Relaxed point defects in BiPt5Y10 (I422)

Each is one defect in a periodic cell, named by the atoms that it adds and removes. Nearby atoms may have rearranged, and its site needn't be the most stable one. Unless it was free, the lattice is the bulk crystal's, which may come from another functional.

One interstitial H atom (Bi2HPt10Y20, net moment 0.6 μB), relaxed in r2SCAN with the lattice free:
33
Lattice="-7.6629 -0.0002 -0.0002 -0.0005 -7.5943 -0.0004 0.0003 0.0004 13.9469" pbc="T T T"
Bi -0.018 -7.563 0.012
Pt -3.849 -3.765 0.013
H -0.019 -3.766 0.012
Y -1.381 -4.85 1.513
Y -6.316 -2.682 1.513
Y -4.941 -6.207 1.562
Y -2.757 -1.323 1.562
Y -0.017 -7.564 3.227
Pt -2.783 -6.516 3.499
Pt -6.615 -4.811 3.497
Pt -1.083 -2.72 3.499
Pt -4.915 -1.016 3.5
Y -3.848 -3.766 3.753
Y -1.125 -5.119 5.442
Y -6.572 -2.413 5.443
Y -5.219 -6.46 5.454
Y -2.479 -1.071 5.455
Pt -0.018 -7.562 6.984
Bi -3.849 -3.766 6.985
Y -2.478 -6.46 8.516
Y -6.574 -5.12 8.527
Y -1.126 -2.413 8.527
Y -5.218 -1.07 8.516
Y -3.851 -3.766 10.216
Pt -4.916 -6.515 10.471
Pt -1.083 -4.811 10.473
Pt -6.615 -2.721 10.473
Pt -2.782 -1.016 10.471
Y -0.017 -7.564 10.745
Y -2.758 -6.206 12.408
Y -4.94 -1.324 12.409
Y -6.317 -4.85 12.458
Y -1.383 -2.683 12.458
